Relaxed crystal structures

Re2BeB2 (P4/mbm), relaxed in r2SCAN:
{"group": "P4/mbm", "cell": {"a": 5.594, "c": 3.05}, "sites": [["Be", "2a", 0, 0, 0], ["Re", "4h", 0.1771, 0.6771, 0.5], ["B", "4g", 0.3819, 0.8819, 0]]}

Hf2ReB2 (P4/mbm), relaxed in PBEsol:
{"group": "P4/mbm", "cell": {"a": 6.16, "c": 3.357}, "sites": [["Re", "2a", 0, 0, 0], ["Hf", "4h", 0.1821, 0.6821, 0.5], ["B", "4g", 0.3931, 0.8931, 0]]}

Hf2TcB2 (P4/mbm), relaxed in r2SCAN:
{"group": "P4/mbm", "cell": {"a": 6.199, "c": 3.366}, "sites": [["Tc", "2a", 0, 0, 0], ["Hf", "4h", 0.1836, 0.6836, 0.5], ["B", "4g", 0.3957, 0.8957, 0]]}

Ta2NbB2 (Cmmm), relaxed in r2SCAN:
{"group": "Cmmm", "cell": {"a": 8.787, "b": 8.717, "c": 3.296}, "sites": [["Ta", "4e", 0.25, 0.25, 0], ["Nb", "4h", 0.1774, 0, 0.5], ["Ta", "4j", 0, 0.3231, 0.5], ["B", "4g", 0.3931, 0, 0], ["B", "4i", 0, 0.1085, 0]]}

Ta2NbB2 (Cmmm), relaxed in r2SCAN:
{"group": "Cmmm", "cell": {"a": 3.176, "b": 12.198, "c": 3.286}, "sites": [["Nb", "2a", 0, 0, 0], ["Ta", "4j", 0, 0.3567, 0.5], ["B", "4i", 0, 0.2082, 0]]}
